Relaxed point defects in Cs3LiSi4 (Pnma)

Each is one defect in a periodic cell, named by the atoms that it adds and removes. Nearby atoms may have rearranged, and its site needn't be the most stable one. Unless it was free, the lattice is the bulk crystal's, which may come from another functional.

One Cs vacancy (Cs47Li16Si64, charge -1), relaxed in r2SCAN:
127
Lattice="0 10.084 -13.4001 0 10.084 13.4001 16.2508 10.084 0" pbc="T T T"
Si 14.081 18.886 -12.737
Cs 5.242 12.616 -12.08
Cs 10.989 15.692 -10.758
Cs 6.982 15.647 -9.316
Cs 15.077 19.638 -9.28
Si 5.243 12.594 -7.962
Cs 9.362 12.579 -8.033
Cs 1.248 12.504 -7.937
Si 12.175 17.645 -7.675
Si 1.986 8.709 -7.328
Si 10.115 16.436 -7.266
Si 10.079 18.795 -7.281
Li 12.212 20.163 -6.674
Li 4.067 10.027 -6.56
Li 4.133 15.064 -6.646
Li 12.276 15.133 -6.645
Si 6.315 11.374 -6.165
Si 6.342 13.742 -6.124
Si 14.388 13.746 -6.051
Si 14.337 21.543 -6.117
Si 14.285 23.888 -6.118
Si 4.273 12.567 -5.742
Si 12.303 12.581 -5.659
Si 12.241 22.677 -5.665
Si 3.076 7.553 -5.485
Si 11.187 17.64 -5.451
Si 3.045 17.569 -5.424
Cs 6.998 17.612 -5.37
Cs 15.33 17.937 -5.238
Cs 1.202 4.503 -4.074
Cs 9.304 10.595 -4.058
Cs 1.184 13.609 -4.091
Cs 9.353 14.573 -4.063
Cs 9.337 20.671 -4.055
Cs 5.086 10.565 -2.716
Cs 5.181 14.607 -2.656
Cs 13.373 10.645 -2.591
Cs 13.381 14.641 -2.611
Cs 5.248 20.695 -2.607
Cs 13.553 20.71 -2.619
Cs 13.389 24.717 -2.601
Cs 2.769 7.667 -1.389
Cs 2.818 17.592 -1.343
Cs 11.052 17.67 -1.287
Si 7.067 7.574 -1.225
Si 7.089 17.637 -1.232
Si 15.148 27.789 -1.161
Si 15.162 17.588 -1.141
Si 0.065 2.539 -0.995
Si 8.183 12.61 -1.012
Si 8.209 22.696 -1
Si 16.237 22.743 -0.852
Si 2.135 3.722 -0.58
Si 10.248 11.424 -0.574
Si 2.072 11.475 -0.637
Si 10.259 13.781 -0.577
Si 10.295 21.53 -0.6
Si 10.273 23.89 -0.583
Si 2.08 13.828 -0.514
Li 8.114 5.06 -0.008
Li 8.083 10.092 -0.022
Li 16.241 10.113 0.035
Li 8.11 15.13 -0.02
Li 16.233 15.14 0.028
Li 8.141 20.173 0.003
Li 16.198 25.277 0.017
Li 16.244 20.18 0.061
Si 5.958 6.391 0.587
Si 5.942 8.749 0.577
Si 5.969 16.473 0.585
Si 5.983 18.83 0.57
Si 14.097 18.823 0.643
Si 14.09 16.463 0.716
Si 14.067 26.611 0.664
Si 8.023 7.584 1.01
Si 8.048 17.642 1.003
Si 16.169 17.649 1.068
Si 16.15 27.776 1.054
Si 1.045 2.532 1.233
Si 9.134 12.609 1.228
Si 9.189 22.693 1.227
Si 1.074 12.591 1.307
Cs 5.178 12.6 1.268
Cs 13.351 12.619 1.332
Cs 13.332 22.702 1.377
Cs 2.875 5.576 2.646
Cs 2.877 9.56 2.646
Cs 2.861 15.684 2.634
Cs 2.903 19.648 2.618
Cs 10.997 19.602 2.631
Cs 10.995 9.582 2.651
Cs 10.993 15.628 2.656
Cs 6.931 9.532 4.076
Cs 6.946 15.587 4.058
Cs 15.118 15.608 4.136
Cs 6.954 19.583 4.079
Cs 15.062 19.592 4.124
Cs 15.098 25.747 4.138
Cs 1.185 12.569 5.4
Cs 9.277 12.577 5.404
Si 5.119 12.552 5.499
Si 13.17 12.612 5.485
Si 13.29 22.665 5.522
Si 4.006 7.479 5.732
Si 4.049 17.597 5.679
Si 12.132 17.625 5.711
Si 1.918 8.627 6.141
Si 1.97 16.435 6.121
Si 10.038 16.476 6.104
Si 10.074 18.834 6.115
Si 1.955 6.265 6.185
Li 4.057 10 6.75
Li 4.101 15.089 6.705
Li 12.158 15.107 6.688
Li 12.229 20.13 6.752
Si 6.208 11.36 7.31
Si 6.222 13.719 7.323
Si 14.369 21.469 7.336
Si 4.142 12.551 7.724
Si 11.142 17.631 7.933
Cs 6.996 17.625 8.014
Cs 15.169 17.487 8.116
Cs 1.185 10.569 9.343
Cs 9.325 14.579 9.33
Cs 5.213 14.634 10.778
Cs 11.016 17.672 12.116
Si 2.139 11.445 12.809
